Fr3Bi (P63/mmc)

The starting structure is a guess, made by putting other elements into another crystal's structure, with its cell estimated from like compounds, by learned potentials and a fit to DFT's volumes.

Method
r2SCAN: meta-GGA DFT (VASP), gave the structure
PBEsol: plane-wave DFT (VASP), relaxed for itself
PET-MAD-S 1.6: machine-learned potential, relaxed for itself

Computing times, on virtual CPUs of a shared Intel Xeon server
Method | k-points | One run
r2SCAN (VASP) | 7×7×3 | 7.2 min on 6 CPUs
PBEsol (VASP) | 7×7×3 | 5.8 min on 2 CPUs
mBEEF (VASP) | 7×7×3 | 8.9 min on 2 CPUs
HSE06 (VASP) | 4×4×2 | 12 min on 16 CPUs
PET-MAD-S 1.6 | n/a | under 1 s on 1 CPU
One run is the wall time to compute the 8-atom cell from scratch, at fixed geometry with those k-points, plus any analysis of its bands, orbitals and charges, which differs between methods.

The density of states is a broadened average over interpolated bands, and can be 20% or more from the value at the Fermi level itself.

Structure
Hexagonal, P63/mmc (No. 194), with a = 6.877 Å, c = 12.187 Å
Bi 2c (1/3, 2/3, 1/4)
Fr 2b (0, 0, 1/4), 4f (2/3, 1/3, 0.0818)

Properties
Property | r2SCAN | PBEsol | PET-MAD-S 1.6
Formation energy (eV/atom) | −0.430 | −0.300 | −0.341
Volume per atom (Å³) | 62.38 | 58.44 | 59.09
Density of states at E_F (states/eV per atom) | 0.57 | 0.57 | n/a

It has no band gap in r2SCAN, and the states at the Fermi level are mainly Bi p.

Stability
At 0 K, PET-MAD-S 1.6 finds almost no stiffness against one strain.